Relaxed crystal structures

Ta4PtC3 (P63/mmc), relaxed in r2SCAN:
{"group": "P6_3/mmc", "cell": {"a": 3.131, "c": 23.853}, "sites": [["Ta", "4f", "1/3", "2/3", 0.0557], ["Ta", "4e", 0, 0, 0.1597], ["Pt", "2c", "1/3", "2/3", 0.25], ["C", "2a", 0, 0, 0], ["C", "4f", "2/3", "1/3", 0.1097]]}

Ta4IrC3 (P63/mmc), relaxed in r2SCAN:
{"group": "P6_3/mmc", "cell": {"a": 3.111, "c": 23.913}, "sites": [["Ta", "4f", "1/3", "2/3", 0.0558], ["Ta", "4e", 0, 0, 0.1606], ["Ir", "2c", "1/3", "2/3", 0.25], ["C", "2a", 0, 0, 0], ["C", "4f", "2/3", "1/3", 0.1098]]}

Ta5C3N3 (P-31m), relaxed in r2SCAN:
{"group": "P-31m", "cell": {"a": 5.339, "c": 10.316}, "sites": [["Ta", "1a", 0, 0, 0], ["Ta", "2c", "1/3", "2/3", 0], ["Ta", "6k", 0.6474, 0, 0.2597], ["Ta", "1b", 0, 0, 0.5], ["C", "6k", 0.3306, 0, 0.1236], ["N", "6k", 0.3091, 0, 0.3734]]}

Ta5Al2C4N4 (P-3m1), relaxed in r2SCAN:
{"group": "P-3m1", "cell": {"a": 3.188, "c": 18.544}, "sites": [["Ta", "1a", 0, 0, 0], ["C", "2d", "1/3", "2/3", 0.0692], ["Ta", "2d", "2/3", "1/3", 0.1367], ["C", "2c", 0, 0, 0.2071], ["Ta", "2d", "1/3", "2/3", 0.2817], ["N", "2d", "2/3", "1/3", 0.3271], ["Al", "2d", "2/3", "1/3", 0.4412], ["N", "2d", "1/3", "2/3", 0.4424]]}

Ta8C6N3 (P-31m), relaxed in r2SCAN:
{"group": "P-31m", "cell": {"a": 5.438, "c": 15.121}, "sites": [["Ta", "1a", 0, 0, 0], ["Ta", "2c", "1/3", "2/3", 0], ["C", "6k", 0.3329, 0, 0.0854], ["Ta", "6k", 0.6641, 0, 0.172], ["C", "2e", 0, 0, 0.2553], ["C", "4h", "1/3", "2/3", 0.2559], ["Ta", "6k", 0.3578, 0, 0.3428], ["N", "6k", 0.6861, 0, 0.4157], ["Ta", "1b", 0, 0, 0.5]]}

Ta9Nb7C12N6 (P-31m), relaxed in r2SCAN:
{"group": "P-31m", "cell": {"a": 5.454, "c": 15.115}, "sites": [["Ta", "1a", 0, 0, 0], ["Ta", "2c", "1/3", "2/3", 0], ["C", "6k", 0.3331, 0, 0.0853], ["Ta", "6k", 0.6658, 0, 0.1721], ["C", "2e", 0, 0, 0.2529], ["C", "4h", "1/3", "2/3", 0.2548], ["Nb", "6k", 0.3626, 0, 0.3441], ["N", "6k", 0.6849, 0, 0.4158], ["Nb", "1b", 0, 0, 0.5]]}

Ta5C3N3 (C2/m), relaxed in r2SCAN:
{"group": "C2/m", "cell": {"a": 5.418, "b": 9.394, "c": 10.14, "beta": 100.16}, "sites": [["Ta", "2a", 0, 0, 0], ["Ta", "4g", 0, 0.3303, 0], ["C", "4i", 0.3759, 0, 0.1293], ["C", "8j", 0.3754, 0.3328, 0.1291], ["Ta", "4i", 0.77, 0, 0.2567], ["Ta", "8j", 0.2383, 0.1773, 0.2628], ["N", "4i", 0.1429, 0, 0.3725], ["N", "8j", 0.6124, 0.1575, 0.3715], ["Ta", "2d", 0, 0.5, 0.5]]}

Hf3Ta5C6N3 (P-31m), relaxed in r2SCAN:
{"group": "P-31m", "cell": {"a": 5.506, "c": 15.313}, "sites": [["Ta", "1a", 0, 0, 0], ["Ta", "2c", "1/3", "2/3", 0], ["C", "6k", 0.3342, 0, 0.0828], ["Hf", "6k", 0.6683, 0, 0.1728], ["C", "2e", 0, 0, 0.2617], ["C", "4h", "1/3", "2/3", 0.2623], ["Ta", "6k", 0.3522, 0, 0.3464], ["N", "6k", 0.6869, 0, 0.4168], ["Ta", "1b", 0, 0, 0.5]]}

Hf6Ta19C21N6 (P-31m), relaxed in r2SCAN:
{"group": "P-31m", "cell": {"a": 5.491, "c": 23.044}, "sites": [["C", "1a", 0, 0, 0], ["C", "2c", "1/3", "2/3", 0], ["Ta", "6k", 0.3327, 0, 0.0561], ["C", "6k", 0.6665, 0, 0.1112], ["Ta", "2e", 0, 0, 0.1671], ["Ta", "4h", "1/3", "2/3", 0.1668], ["C", "6k", 0.3341, 0, 0.222], ["Hf", "6k", 0.6682, 0, 0.2821], ["C", "2e", 0, 0, 0.3412], ["C", "4h", "1/3", "2/3", 0.3414], ["Ta", "6k", 0.351, 0, 0.3974], ["N", "6k", 0.6866, 0, 0.4447], ["Ta", "1b", 0, 0, 0.5]]}

Hf2Ta6C6N3 (C2/m), relaxed in r2SCAN:
{"group": "C2/m", "cell": {"a": 5.494, "b": 9.49, "c": 15.228, "beta": 89.94}, "sites": [["Ta", "2a", 0, 0, 0], ["Ta", "4g", 0, 0.3322, 0], ["C", "4i", 0.3378, 0, 0.083], ["C", "8j", 0.8309, 0.1656, 0.0839], ["Ta", "4i", 0.665, 0, 0.1729], ["Hf", "8j", 0.6655, 0.334, 0.1723], ["C", "4i", -0.0062, 0, 0.2594], ["C", "8j", 0.0022, 0.3351, 0.2601], ["Ta", "4i", 0.3615, 0, 0.3467], ["Ta", "8j", 0.8286, 0.1775, 0.3445], ["N", "4i", 0.6874, 0, 0.4159], ["N", "8j", 0.6588, 0.3443, 0.4167], ["Ta", "2c", 0, 0, 0.5]]}

Hf2Ta3CuC4N2 (R-3m), relaxed in r2SCAN:
{"group": "R-3m", "cell": {"a": 3.192, "c": 48.895}, "sites": [["Ta", "3a", 0, 0, 0], ["C", "6c", 0, 0, 0.3074], ["Hf", "6c", 0, 0, 0.3871], ["C", "6c", 0, 0, 0.0822], ["Ta", "6c", 0, 0, 0.2249], ["N", "6c", 0, 0, 0.4623], ["Cu", "3b", 0, 0, 0.5]]}

Hf2Ta8CuC9N2 (R-3m), relaxed in r2SCAN:
{"group": "R-3m", "cell": {"a": 3.174, "c": 87.543}, "sites": [["C", "3a", 0, 0, 0], ["Ta", "6c", 0, 0, 0.3479], ["C", "6c", 0, 0, 0.304], ["Ta", "6c", 0, 0, 0.044], ["C", "6c", 0, 0, 0.3919], ["Ta", "6c", 0, 0, 0.26], ["C", "6c", 0, 0, 0.0877], ["Hf", "6c", 0, 0, 0.4367], ["C", "6c", 0, 0, 0.2141], ["Ta", "6c", 0, 0, 0.134], ["N", "6c", 0, 0, 0.479], ["Cu", "3b", 0, 0, 0.5]]}

Ta5C3N3 (C2/m), relaxed in PBEsol:
{"group": "C2/m", "cell": {"a": 5.394, "b": 9.343, "c": 10.086, "beta": 100.17}, "sites": [["Ta", "2a", 0, 0, 0], ["Ta", "4g", 0, 0.3312, 0], ["C", "4i", 0.3771, 0, 0.1297], ["C", "8j", 0.3755, 0.3331, 0.1288], ["Ta", "4i", 0.7725, 0, 0.259], ["Ta", "8j", 0.2413, 0.1768, 0.2619], ["N", "4i", 0.1407, 0, 0.3733], ["N", "8j", 0.6154, 0.1585, 0.3727], ["Ta", "2d", 0, 0.5, 0.5]]}

Ta5C3N3 (C2/m), relaxed in r2SCAN:
{"group": "C2/m", "cell": {"a": 5.351, "b": 9.303, "c": 10.312, "beta": 100.33}, "sites": [["Ta", "2a", 0, 0, 0], ["Ta", "4g", 0, 0.3399, 0], ["C", "4i", 0.3749, 0, 0.1288], ["C", "8j", 0.3785, 0.3315, 0.1265], ["Ta", "8j", 0.2488, 0.1659, 0.2464], ["N", "4i", 0.1235, 0, 0.3714], ["N", "8j", 0.6259, 0.1724, 0.385], ["Ta", "2d", 0, 0.5, 0.5], ["Ta", "4h", 0, 0.1501, 0.5]]}

Ta5C3N3 (Cmcm), relaxed in r2SCAN:
{"group": "Cmcm", "cell": {"a": 9.362, "b": 5.4, "c": 20.302}, "sites": [["Ta", "4a", 0, 0, 0], ["Ta", "8e", 0.3298, 0, 0], ["C", "8f", 0, 0.3335, 0.0639], ["C", "16h", 0.3329, 0.3328, 0.0636], ["Ta", "8f", 0, 0.6827, 0.1264], ["Ta", "16h", 0.1766, 0.1529, 0.1293], ["N", "8f", 0, 0.029, 0.1835], ["N", "16h", 0.1538, 0.4867, 0.1832], ["Ta", "4c", 0, 0.3348, 0.25]]}
